Relaxed point defects in CaGa2O4 (Pnma)

Each is one defect in a periodic cell, named by the atoms that it adds and removes. Nearby atoms may have rearranged, and its site needn't be the most stable one. Unless it was free, the lattice is the bulk crystal's, which may come from another functional.

Ca in place of one Ga atom (Ca17Ga31O64, charge +2, atomic moments summing to 0.9 μB), loosely relaxed in r2SCAN:
112
Lattice="-9.1143 -5.9678 0 9.1143 -5.9678 0 0 -5.9678 10.5643" pbc="T T T"
O 1.05 -9.693 0.248
O 1.082 -6.687 0.185
O -8.092 -6.672 0.297
O 1.067 -3.706 0.273
O 3.827 -9.683 0.763
O -5.303 -6.713 0.761
O 3.844 -6.681 0.773
O 3.819 -3.736 0.759
Ga -0.794 -9.571 1.05
Ga 8.272 -6.812 1.006
Ga -0.757 -6.642 1.071
Ga -0.747 -3.726 1.122
Ga -3.97 -8.19 1.155
Ga 5.163 -8.193 1.187
Ga -3.956 -5.216 1.182
Ga 5.161 -5.189 1.167
Ca 2.264 -11.162 1.627
O -2.695 -9.652 1.629
Ca -6.873 -8.219 1.619
Ca 2.26 -8.162 1.557
O -2.688 -6.693 1.669
O 6.454 -6.683 1.696
Ca 2.23 -5.208 1.658
O -2.683 -3.719 1.681
O -0.217 -8.081 2.194
O -0.239 -5.196 2.292
O -0.279 -2.196 2.279
O -0.379 -10.698 2.629
O -4.708 -8.244 2.988
O 4.418 -8.155 3.001
O -4.775 -5.22 2.993
O 4.347 -5.217 3.002
O 2.025 -9.481 3.411
O -7.111 -6.927 3.445
Ca -2.366 -8.21 3.578
O 1.886 -6.667 3.579
Ca -2.34 -5.233 3.64
O 1.865 -3.756 3.592
Ca -2.423 -11.281 3.674
Ca 6.777 -8.237 3.669
O -0.685 -9.876 3.866
Ga 0.669 -8.157 3.954
Ga 3.831 -9.648 4.131
Ga -8.511 -8.223 4.087
Ga -5.275 -6.764 4.133
Ga 0.601 -5.213 4.098
Ga -5.296 -9.702 4.174
Ga 3.814 -6.71 4.186
Ca 1.022 -11.224 4.383
O -0.756 -12.763 4.548
O -0.729 -6.77 4.499
O -0.735 -3.756 4.531
O -3.411 -9.705 5.07
O 5.59 -9.728 5.066
O -3.498 -6.704 5.057
O 5.622 -6.741 5.1
O 3.315 -11.205 5.446
O -5.623 -11.188 5.514
O -5.609 -8.237 5.509
O 3.446 -8.203 5.523
O 0.607 -8.487 5.894
O 0.734 -5.285 6.047
O 0.753 -14.187 6.076
Ga -0.695 -12.788 6.427
Ga -3.836 -11.187 6.401
Ga 5.283 -11.2 6.368
Ga -3.812 -8.224 6.373
Ga 5.265 -8.214 6.395
Ga -0.625 -6.738 6.428
O 0.65 -11.274 6.51
Ga 8.528 -9.736 6.465
Ga -0.617 -9.733 6.73
Ca -6.771 -9.728 6.907
Ca 2.335 -6.725 6.919
O -1.896 -14.214 7.005
Ca 2.409 -12.747 6.981
O -1.894 -11.189 6.994
Ca 2.387 -9.7 6.997
O -1.865 -8.228 7.001
O -1.872 -5.243 6.97
O -4.35 -12.682 7.582
O 4.781 -12.681 7.557
O -4.334 -9.694 7.583
O 4.758 -9.718 7.56
O 0.229 -15.681 8.289
O 0.206 -12.653 8.294
O 0.244 -6.739 8.262
O 0.245 -9.652 8.393
O 2.685 -14.176 8.888
Ca -2.26 -12.664 8.928
O -6.444 -11.192 8.879
O 2.694 -11.19 8.884
Ca 6.893 -9.699 8.914
O 2.678 -8.199 8.891
Ca -2.221 -6.704 8.889
Ca -2.281 -9.692 9.01
Ga -5.161 -12.676 9.391
Ga 3.99 -12.662 9.407
Ga -5.163 -9.698 9.391
Ga 3.982 -9.696 9.403
Ga 0.78 -14.2 9.474
Ga -8.364 -11.191 9.475
Ga 0.777 -11.151 9.518
Ga 0.766 -8.177 9.51
O -3.819 -14.174 9.78
O -3.833 -11.187 9.803
O 5.323 -11.185 9.784
O -3.819 -8.18 9.803
O -1.063 -14.128 10.252
O -1.074 -11.17 10.327
O -1.093 -8.21 10.303
O 8.051 -11.186 10.435

Ca in place of one Ga atom (Ca17Ga31O64, charge +1), loosely relaxed in HSE06:
112
Lattice="-9.1143 -5.9678 0 9.1143 -5.9678 0 0 -5.9678 10.5643" pbc="T T T"
O 1.043 -9.703 0.25
O 1.078 -6.683 0.218
O -8.095 -6.678 0.3
O 1.061 -3.716 0.269
O 3.831 -9.684 0.758
O -5.3 -6.718 0.754
O 3.846 -6.686 0.769
O 3.815 -3.741 0.752
Ga 8.263 -6.824 0.998
Ga -0.804 -9.57 1.057
Ga -0.747 -6.648 1.085
Ga -0.739 -3.735 1.12
Ga -3.967 -8.198 1.153
Ga 5.168 -8.192 1.188
Ga -3.943 -5.218 1.175
Ga 5.159 -5.192 1.168
Ca 2.248 -8.168 1.541
Ca 2.279 -11.165 1.604
O -2.714 -9.658 1.641
Ca -6.878 -8.224 1.614
Ca 2.221 -5.21 1.645
O -2.694 -6.695 1.678
O 6.453 -6.684 1.704
O -2.682 -3.718 1.682
O -0.213 -8.08 2.214
O -0.245 -5.191 2.301
O -0.285 -2.196 2.28
O -0.405 -10.68 2.636
O -4.708 -8.246 2.992
O 4.425 -8.154 3.003
O -4.777 -5.221 2.982
O 4.346 -5.216 3.007
O 2.028 -9.47 3.41
O -7.103 -6.943 3.44
Ca -2.369 -8.207 3.585
O 1.89 -6.656 3.584
Ca -2.338 -5.231 3.647
O 1.864 -3.758 3.593
Ca -2.418 -11.286 3.693
Ca 6.791 -8.23 3.689
O -0.696 -9.873 3.86
Ga 0.674 -8.14 3.967
Ga 3.835 -9.649 4.128
Ga -8.511 -8.219 4.104
Ga -5.276 -6.763 4.137
Ga 0.6 -5.207 4.107
Ga -5.295 -9.704 4.179
Ga 3.82 -6.706 4.187
Ca 1.017 -11.227 4.318
O -0.741 -6.751 4.495
O -0.734 -3.757 4.535
O -0.747 -12.775 4.577
O -3.415 -9.705 5.069
O 5.594 -9.726 5.06
O -3.498 -6.705 5.051
O 5.619 -6.736 5.099
O 3.342 -11.207 5.441
O -5.615 -11.185 5.525
O -5.604 -8.236 5.513
O 3.461 -8.198 5.521
O 0.615 -8.403 5.906
O 0.737 -5.279 6.05
O 0.773 -14.205 6.07
Ga -3.821 -11.187 6.413
O 0.645 -11.173 6.378
Ga 5.275 -11.201 6.363
Ga -3.816 -8.224 6.376
Ga 5.283 -8.21 6.399
Ga -0.618 -6.74 6.42
Ga -0.606 -12.726 6.483
Ga 8.524 -9.719 6.467
Ga -0.574 -9.741 6.713
Ca -6.769 -9.718 6.912
Ca 2.334 -6.728 6.914
O -1.881 -14.206 7.001
Ca 2.347 -12.716 6.983
O -1.9 -11.177 7.022
Ca 2.37 -9.705 6.959
O -1.858 -8.232 6.99
O -1.872 -5.248 6.966
O -4.346 -12.684 7.581
O 4.778 -12.681 7.553
O -4.336 -9.692 7.585
O 4.76 -9.718 7.553
O 0.215 -15.699 8.294
O 0.201 -12.726 8.324
O 0.243 -6.739 8.274
O 0.24 -9.66 8.399
O 2.686 -14.178 8.894
Ca -2.227 -12.681 8.933
O -6.44 -11.196 8.887
O 2.697 -11.191 8.876
Ca 6.891 -9.702 8.917
O 2.679 -8.2 8.884
Ca -2.225 -6.708 8.879
Ca -2.276 -9.701 9.002
Ga -5.152 -12.681 9.386
Ga 3.98 -12.67 9.401
Ga -5.166 -9.692 9.391
Ga 3.97 -9.702 9.394
Ga 0.729 -14.181 9.46
Ga -8.373 -11.191 9.478
Ga 0.752 -11.205 9.48
Ga 0.764 -8.193 9.503
O -3.824 -14.181 9.781
O -3.831 -11.189 9.804
O 5.318 -11.188 9.785
O -3.815 -8.181 9.806
O -1.093 -14.156 10.302
O -1.082 -11.177 10.338
O -1.099 -8.214 10.3
O 8.045 -11.198 10.443

Ca in place of one Ga atom (Ca17Ga31O64, charge -1), relaxed in HSE06:
112
Lattice="-9.1143 -5.9678 0 9.1143 -5.9678 0 0 -5.9678 10.5643" pbc="T T T"
O 1.07 -9.696 0.214
O -8.044 -6.713 0.213
O 1.061 -6.706 0.24
O 1.061 -3.736 0.24
O 3.818 -9.692 0.757
O -5.296 -6.718 0.757
O 3.813 -6.703 0.759
O 3.813 -3.739 0.759
Ga -0.766 -9.705 1.081
Ga -0.748 -6.715 1.107
Ga 8.348 -6.705 1.081
Ga -0.749 -3.727 1.107
Ga -3.954 -8.215 1.176
Ga 5.161 -8.195 1.176
Ga -3.962 -5.221 1.177
Ga 5.153 -5.22 1.185
Ca 2.214 -11.188 1.59
Ca -6.893 -8.224 1.608
Ca 2.221 -8.185 1.608
Ca 2.207 -5.22 1.639
O -2.702 -9.7 1.679
O -2.693 -6.709 1.689
O 6.412 -6.709 1.679
O -2.693 -3.732 1.689
O -0.318 -11.189 2.188
O -0.254 -8.202 2.281
O -0.25 -5.221 2.288
O -0.254 -2.24 2.281
O -4.722 -8.239 2.993
O 4.392 -8.17 2.993
O -4.785 -5.221 2.984
O 4.328 -5.221 2.998
O 1.997 -9.491 3.464
O -7.117 -6.918 3.464
O 1.87 -6.679 3.585
Ca -2.337 -5.221 3.646
O 1.87 -3.762 3.585
Ca -2.273 -11.189 3.672
Ca -2.342 -8.203 3.653
Ca 6.772 -8.206 3.653
Ga 3.82 -9.662 4.144
Ga -8.517 -8.218 4.095
Ga 0.596 -8.191 4.095
Ga -5.294 -6.748 4.144
Ga 0.6 -5.221 4.109
Ca 0.773 -11.189 4.162
Ga -5.294 -9.705 4.178
Ga 3.82 -6.704 4.178
O -0.738 -6.695 4.523
O -0.738 -3.747 4.523
O -0.791 -12.793 4.579
O -0.792 -9.585 4.578
O 5.616 -9.709 5.049
O -3.498 -6.701 5.049
O -3.486 -9.704 5.062
O 5.629 -6.705 5.061
O -5.626 -11.189 5.523
O 3.408 -11.189 5.464
O -5.615 -8.216 5.517
O 3.499 -8.195 5.517
O 0.768 -14.186 6.053
O 0.768 -8.192 6.054
O 0.751 -5.221 6.053
O 0.696 -11.188 6.32
Ga -3.808 -11.189 6.39
Ga 5.28 -11.189 6.364
Ga -3.813 -8.21 6.383
Ga 5.301 -8.2 6.383
Ga -0.597 -12.684 6.484
Ga -0.597 -9.693 6.484
Ga 8.531 -9.697 6.455
Ga -0.584 -6.714 6.455
Ca 2.338 -12.687 6.943
Ca -6.765 -9.698 6.912
Ca 2.339 -9.691 6.943
Ca 2.35 -6.712 6.912
O -1.876 -14.189 7.001
O -1.901 -11.189 7.015
O -1.876 -8.188 7.001
O -1.87 -5.221 6.968
O -4.327 -12.685 7.577
O 4.775 -12.671 7.557
O -4.327 -9.692 7.577
O 4.775 -9.707 7.557
O 0.246 -15.663 8.266
O 0.199 -12.72 8.33
O 0.199 -9.658 8.33
O 0.246 -6.714 8.266
O 2.693 -14.169 8.875
Ca -2.22 -12.684 8.942
O -6.421 -11.189 8.87
O 2.682 -11.189 8.875
Ca -2.22 -9.693 8.942
Ca 6.894 -9.699 8.911
O 2.693 -8.209 8.875
Ca -2.22 -6.71 8.911
Ga -5.151 -12.684 9.386
Ga 3.964 -12.674 9.392
Ga -8.384 -11.189 9.442
Ga -5.151 -9.693 9.386
Ga 3.964 -9.702 9.391
Ga 0.735 -14.183 9.473
Ga 0.725 -11.189 9.459
Ga 0.734 -8.195 9.473
O -3.818 -14.181 9.799
O -3.82 -11.188 9.803
O 5.292 -11.188 9.795
O -3.819 -8.196 9.799
O -1.087 -14.185 10.338
O -1.086 -11.189 10.338
O 8.03 -11.188 10.253
O -1.087 -8.192 10.338

Ca in place of one Ga atom (Ca17Ga31O64, atomic moments summing to 0.9 μB), loosely relaxed in HSE06:
112
Lattice="-9.1143 -5.9678 0 9.1143 -5.9678 0 0 -5.9678 10.5643" pbc="T T T"
O 1.071 -9.694 0.211
O -8.043 -6.716 0.211
O 1.064 -6.709 0.219
O 1.064 -3.732 0.217
O 3.818 -9.691 0.759
O -5.296 -6.719 0.758
O 3.815 -6.701 0.765
O 3.815 -3.74 0.764
Ga -0.757 -9.706 1.083
Ga -0.751 -6.715 1.105
Ga 8.358 -6.703 1.083
Ga -0.752 -3.727 1.105
Ga -3.955 -8.213 1.177
Ga 5.159 -8.197 1.178
Ga -3.969 -5.221 1.18
Ga 5.161 -5.221 1.187
Ca 2.212 -11.189 1.591
Ca -6.891 -8.221 1.608
Ca 2.223 -8.187 1.608
Ca 2.215 -5.221 1.641
O -2.692 -9.697 1.673
O -2.692 -6.707 1.684
O 6.423 -6.713 1.673
O -2.692 -3.733 1.684
O -0.298 -11.188 2.2
O -0.255 -8.201 2.279
O -0.243 -5.221 2.279
O -0.255 -2.24 2.278
O -4.721 -8.239 2.995
O 4.394 -8.17 2.995
O -4.791 -5.221 2.989
O 4.339 -5.22 2.999
O 1.985 -9.491 3.466
O -7.129 -6.917 3.466
Ca -2.345 -8.202 3.646
Ca 6.77 -8.207 3.647
O 1.871 -6.676 3.582
Ca -2.343 -5.221 3.641
O 1.871 -3.764 3.582
Ca -2.28 -11.189 3.662
Ga 3.81 -9.66 4.136
Ga -8.51 -8.228 4.089
Ga 0.604 -8.18 4.089
Ga -5.304 -6.75 4.136
Ga 0.6 -5.22 4.098
Ca 0.768 -11.188 4.161
Ga -5.292 -9.706 4.174
Ga 3.823 -6.703 4.174
O -0.741 -6.697 4.524
O -0.741 -3.744 4.524
O -0.781 -12.776 4.592
O -0.782 -9.6 4.591
O -3.477 -9.7 5.066
O 5.597 -9.72 5.054
O -3.517 -6.69 5.054
O 5.637 -6.709 5.066
O -5.621 -11.189 5.517
O 3.342 -11.189 5.46
O -5.62 -8.222 5.516
O 3.494 -8.188 5.516
O 0.752 -5.221 6.047
O 0.761 -14.176 6.055
O 0.76 -8.201 6.055
Ga -3.81 -11.189 6.385
O 0.728 -11.186 6.408
Ga 5.287 -11.189 6.371
Ga -3.827 -8.209 6.381
Ga 5.288 -8.201 6.381
Ga -0.675 -12.772 6.479
Ga 8.534 -9.717 6.455
Ga -0.677 -9.604 6.478
Ga -0.58 -6.692 6.455
Ca -6.764 -9.711 6.91
Ca 2.35 -6.7 6.909
O -1.893 -14.211 7.008
Ca 2.393 -12.727 6.97
O -1.868 -11.189 6.989
Ca 2.393 -9.65 6.968
O -1.894 -8.167 7.008
O -1.867 -5.222 6.97
O -4.32 -12.683 7.579
O 4.77 -12.668 7.558
O -4.32 -9.695 7.579
O 4.77 -9.709 7.558
O 0.247 -15.659 8.262
O 0.214 -12.679 8.278
O 0.215 -9.701 8.276
O 0.248 -6.718 8.261
O 2.693 -14.17 8.875
O -6.422 -11.189 8.867
O 2.686 -11.189 8.876
Ca 6.898 -9.701 8.92
O 2.693 -8.208 8.875
Ca -2.216 -6.709 8.921
Ca -2.234 -12.679 8.955
Ca -2.235 -9.699 8.955
Ga -5.154 -12.68 9.39
Ga 3.974 -12.672 9.404
Ga -8.378 -11.189 9.445
Ga -5.154 -9.696 9.39
Ga 3.973 -9.704 9.404
Ga 0.746 -14.187 9.467
Ga 0.741 -11.19 9.479
Ga 0.746 -8.191 9.467
O -3.819 -14.182 9.799
O -3.82 -11.189 9.805
O 5.297 -11.188 9.797
O -3.819 -8.195 9.799
O -1.073 -14.17 10.317
O -1.078 -11.189 10.33
O 8.037 -11.188 10.263
O -1.072 -8.208 10.316

Ca in place of one Ga atom (Ca17Ga31O64, charge +3), loosely relaxed in HSE06:
112
Lattice="-9.1143 -5.9678 0 9.1143 -5.9678 0 0 -5.9678 10.5643" pbc="T T T"
O 1.05 -9.679 0.22
O -8.055 -6.711 0.228
O 1.042 -6.701 0.185
O 1.051 -3.721 0.188
O 3.83 -9.688 0.793
O -5.314 -6.713 0.787
O 3.803 -6.684 0.785
O 3.785 -3.727 0.768
Ga -0.798 -9.677 1.035
Ga 8.318 -6.707 1.044
Ga -0.753 -6.699 1.106
Ga -0.744 -3.717 1.114
Ga -3.962 -8.208 1.156
Ga 5.163 -8.182 1.177
Ga -3.955 -5.216 1.184
Ga 5.135 -5.206 1.184
Ca 2.231 -11.136 1.513
Ca -6.92 -8.237 1.569
Ca 2.201 -8.161 1.584
Ca 2.198 -5.216 1.624
O -2.724 -9.674 1.663
O -2.705 -6.697 1.701
O 6.403 -6.713 1.675
O -2.683 -3.72 1.705
O -0.417 -11.182 2.106
O -0.261 -8.198 2.299
O -0.23 -5.2 2.285
O -0.196 -2.196 2.324
O -4.772 -8.25 2.973
O 4.398 -8.131 2.996
O -4.816 -5.23 3.032
O 4.321 -5.196 3.015
O 1.974 -9.483 3.465
Ca -2.304 -8.199 3.624
O 1.873 -6.644 3.582
Ca -2.32 -5.204 3.618
O 1.841 -3.682 3.609
Ca -2.44 -11.185 3.655
Ca 6.726 -8.194 3.657
O 2.061 -12.638 3.889
Ca 0.451 -10.991 3.953
Ga 3.8 -9.578 4.054
Ga 0.633 -8.102 4.107
Ga -5.019 -6.813 4.103
Ga 0.601 -5.213 4.105
Ga -5.318 -9.703 4.208
Ga -8.646 -8.322 4.167
Ga 3.8 -6.675 4.186
O -0.729 -6.68 4.536
O -0.757 -12.746 4.646
O -0.813 -3.758 4.56
O -0.863 -9.547 4.682
O 5.483 -9.798 5.078
O -3.497 -9.684 5.077
O -3.445 -6.651 5.097
O 5.62 -6.719 5.081
O 1.93 -11.989 5.159
O -5.635 -11.18 5.526
O 3.097 -11.243 5.456
O -5.58 -8.174 5.521
O 3.462 -8.196 5.511
O 0.729 -14.233 6.076
O 0.757 -8.202 6.054
O 0.755 -5.215 6.051
Ga -3.822 -11.189 6.399
Ga -3.834 -8.223 6.427
Ga 5.23 -8.206 6.4
Ga -0.766 -12.856 6.514
Ga 5.471 -11.185 6.479
Ga 8.553 -9.738 6.506
Ga -0.787 -9.516 6.534
Ga -0.552 -6.681 6.469
Ca -6.76 -9.733 6.921
Ca 2.352 -6.686 6.926
O -1.947 -14.246 7.018
O -1.818 -11.19 6.964
Ca 2.36 -9.593 7.034
O -1.822 -5.219 7.028
O -1.93 -8.125 7.056
Ca 2.406 -12.848 7.161
O 4.723 -9.735 7.547
O -4.333 -12.675 7.582
O 4.769 -12.644 7.557
O -4.318 -9.705 7.596
O 0.257 -12.645 8.164
O 0.257 -9.738 8.165
O 0.255 -15.648 8.278
O 0.255 -6.73 8.261
O 2.702 -14.187 8.934
O -6.433 -11.187 8.893
O 2.669 -11.191 8.865
Ca 6.874 -9.681 8.95
O 2.681 -8.207 8.875
Ca -2.22 -6.712 8.949
Ca -2.269 -12.666 8.979
Ca -2.264 -9.701 9.008
Ga -5.177 -12.676 9.404
Ga 3.991 -12.656 9.448
Ga -8.397 -11.187 9.448
Ga -5.165 -9.699 9.413
Ga 3.952 -9.709 9.417
Ga 0.726 -14.181 9.472
Ga 0.717 -11.188 9.45
Ga 0.74 -8.191 9.456
O -3.849 -14.17 9.793
O -3.839 -11.188 9.82
O 5.28 -11.176 9.803
O -3.829 -8.187 9.81
O 8.02 -11.181 10.219
O -1.091 -14.145 10.311
O -1.082 -11.182 10.323
O -1.074 -8.216 10.332

Ca in place of one Ga atom (Ca17Ga31O64, charge +2, atomic moments summing to 0.9 μB), loosely relaxed in HSE06:
112
Lattice="-9.1143 -5.9678 0 9.1143 -5.9678 0 0 -5.9678 10.5643" pbc="T T T"
O 1.083 -6.686 0.169
O 1.052 -9.699 0.252
O -8.095 -6.673 0.29
O 1.067 -3.706 0.277
O 3.824 -9.679 0.758
O -5.303 -6.713 0.757
O 3.842 -6.678 0.772
O 3.821 -3.735 0.757
Ga -0.795 -9.57 1.048
Ga 8.266 -6.815 1.002
Ga -0.752 -6.64 1.071
Ga -0.742 -3.728 1.132
Ga -3.968 -8.188 1.155
Ga 5.161 -8.188 1.186
Ga -3.955 -5.214 1.181
Ga 5.162 -5.186 1.166
Ca 2.264 -11.162 1.628
O -2.698 -9.648 1.625
Ca -6.873 -8.215 1.619
Ca 2.257 -8.161 1.558
O -2.69 -6.691 1.668
O 6.451 -6.68 1.696
Ca 2.234 -5.207 1.658
O -2.684 -3.716 1.678
O -0.216 -8.08 2.19
O -0.238 -5.201 2.296
O -0.283 -2.2 2.278
O -0.38 -10.694 2.629
O -4.71 -8.24 2.992
O 4.418 -8.153 3.004
O -4.776 -5.22 2.989
O 4.346 -5.213 3.007
O 2.026 -9.488 3.408
O -7.118 -6.924 3.454
Ca -2.369 -8.213 3.583
O 1.884 -6.671 3.586
Ca -2.34 -5.24 3.649
O 1.864 -3.76 3.593
Ca -2.424 -11.287 3.678
Ca 6.776 -8.242 3.673
O -0.687 -9.894 3.833
Ga 0.666 -8.168 3.955
Ga 3.83 -9.65 4.127
Ga -8.508 -8.227 4.089
Ga -5.277 -6.758 4.13
Ga 0.603 -5.219 4.102
Ga -5.29 -9.7 4.175
Ga 3.82 -6.708 4.187
Ca 1.016 -11.216 4.397
O -0.755 -12.763 4.541
O -0.727 -6.787 4.514
O -0.738 -3.766 4.53
O -3.413 -9.7 5.071
O 5.583 -9.73 5.065
O -3.504 -6.701 5.06
O 5.624 -6.741 5.104
O 3.312 -11.203 5.446
O -5.616 -11.188 5.516
O -5.604 -8.242 5.507
O 3.45 -8.199 5.523
O 0.602 -8.549 5.873
O 0.737 -5.292 6.044
O 0.745 -14.204 6.062
Ga -0.713 -12.8 6.404
Ga -3.835 -11.181 6.406
Ga 5.282 -11.196 6.368
Ga -3.816 -8.224 6.378
Ga 5.257 -8.21 6.397
Ga -0.636 -6.735 6.429
O 0.654 -11.33 6.536
Ga 8.534 -9.743 6.458
Ga -0.619 -9.734 6.751
Ca -6.772 -9.729 6.897
Ca 2.341 -6.728 6.916
O -1.892 -14.21 7.002
Ca 2.412 -12.761 6.971
O -1.897 -11.177 6.982
Ca 2.394 -9.706 6.996
O -1.865 -8.218 7.012
O -1.867 -5.24 6.971
O -4.344 -12.678 7.583
O 4.779 -12.675 7.555
O -4.335 -9.69 7.586
O 4.762 -9.715 7.557
O 0.234 -15.678 8.286
O 0.206 -12.595 8.259
O 0.246 -6.738 8.254
O 0.254 -9.645 8.396
O 2.677 -14.174 8.887
Ca -2.255 -12.656 8.93
O -6.443 -11.192 8.881
O 2.703 -11.18 8.89
Ca 6.894 -9.692 8.918
O 2.682 -8.192 8.89
Ca -2.229 -6.7 8.892
Ca -2.289 -9.685 9.036
Ga -5.159 -12.675 9.392
Ga 3.986 -12.654 9.411
Ga -5.17 -9.696 9.392
Ga 3.984 -9.692 9.405
Ga 0.788 -14.214 9.488
Ga -8.367 -11.191 9.472
Ga 0.786 -11.137 9.524
Ga 0.764 -8.17 9.504
O -3.817 -14.173 9.785
O -3.833 -11.183 9.808
O 5.321 -11.18 9.789
O -3.827 -8.173 9.807
O -1.048 -14.126 10.241
O -1.069 -11.167 10.335
O -1.093 -8.206 10.302
O 8.057 -11.186 10.431

One Ga vacancy (Ca16Ga31O64, charge -3), loosely relaxed in r2SCAN:
111
Lattice="-9.1143 -5.9678 0 9.1143 -5.9678 0 0 -5.9678 10.5643" pbc="T T T"
O 1.065 -9.696 0.226
O -8.05 -6.714 0.226
O 1.063 -6.706 0.231
O 1.063 -3.736 0.233
O 3.796 -9.693 0.774
O -5.318 -6.719 0.774
O 3.806 -6.709 0.752
O 3.804 -3.733 0.751
Ga -0.775 -9.705 1.077
Ga -0.76 -6.716 1.096
Ga 8.338 -6.707 1.078
Ga -0.761 -3.728 1.097
Ga -3.969 -8.206 1.175
Ga 5.145 -8.208 1.175
Ga -4.05 -5.222 1.196
Ga 5.163 -5.22 1.209
Ca -6.898 -8.207 1.627
Ca 2.217 -8.202 1.626
Ca 2.207 -5.222 1.647
O -2.709 -9.689 1.662
O -2.705 -6.702 1.681
O 6.404 -6.721 1.662
O -2.705 -3.742 1.681
Ca 1.959 -11.19 1.998
O -0.35 -11.19 2.17
O -0.255 -8.202 2.26
O -0.251 -5.222 2.269
O -0.257 -2.243 2.261
O -4.727 -8.234 2.996
O 4.387 -8.177 2.996
O -4.783 -5.221 3.017
O 4.293 -5.222 2.978
O 1.999 -9.489 3.512
O -7.116 -6.922 3.513
Ca -2.353 -8.202 3.633
Ca 6.76 -8.211 3.633
O 1.874 -6.685 3.579
Ca -2.335 -5.222 3.635
O 1.874 -3.76 3.579
Ca -2.007 -11.189 3.74
Ga 0.601 -8.311 4.098
Ga -8.513 -8.102 4.098
Ga 0.6 -5.222 4.108
Ga -5.294 -9.709 4.169
Ga 3.794 -9.671 4.171
Ga -5.32 -6.739 4.17
Ga 3.82 -6.703 4.17
O -0.732 -6.687 4.51
O -0.733 -3.758 4.51
O -0.827 -12.873 4.582
O -0.826 -9.507 4.581
O 5.635 -9.697 5.049
O -3.48 -6.714 5.048
O -3.488 -9.713 5.05
O 5.627 -6.7 5.05
O -5.63 -11.19 5.524
O 3.496 -11.189 5.514
O -5.603 -8.22 5.53
O 3.511 -8.191 5.531
O 0.781 -14.199 6.067
O 0.782 -8.179 6.068
O 0.761 -5.222 6.062
O 0.719 -11.19 6.235
Ga -0.539 -12.641 6.422
Ga -3.799 -11.19 6.36
Ga 5.303 -11.19 6.365
Ga -0.539 -9.738 6.422
Ga 8.544 -9.683 6.44
Ga -3.789 -8.215 6.374
Ga 5.325 -8.195 6.376
Ga -0.571 -6.73 6.441
Ca 2.319 -12.663 6.878
Ca -6.759 -9.696 6.916
Ca 2.318 -9.715 6.878
Ca 2.355 -6.715 6.917
O -1.866 -14.19 7.013
O -1.892 -11.189 6.996
O -1.867 -8.19 7.013
O -1.862 -5.222 6.973
O -4.319 -12.679 7.578
O 4.798 -12.68 7.567
O -4.319 -9.7 7.577
O 4.798 -9.701 7.567
O 0.255 -15.668 8.274
O 0.213 -12.711 8.314
O 0.212 -9.667 8.314
O 0.254 -6.711 8.274
O 2.695 -14.171 8.867
Ca -2.212 -12.682 8.903
O -6.417 -11.189 8.852
O 2.688 -11.19 8.858
Ca -2.212 -9.697 8.903
Ca 6.9 -9.699 8.903
O 2.694 -8.207 8.868
Ca -2.214 -6.713 8.902
Ga -5.154 -12.675 9.4
Ga 3.965 -12.678 9.378
Ga 0.734 -11.189 9.447
Ga -5.154 -9.702 9.4
Ga 3.964 -9.701 9.378
Ga 0.742 -14.183 9.469
Ga -8.349 -11.189 9.482
Ga 0.741 -8.196 9.47
O -3.819 -14.171 9.793
O -3.825 -11.189 9.808
O 5.294 -11.189 9.798
O -3.818 -8.208 9.793
O 8.026 -11.191 10.24
O -1.092 -14.175 10.317
O -1.086 -11.19 10.318
O -1.093 -8.205 10.318
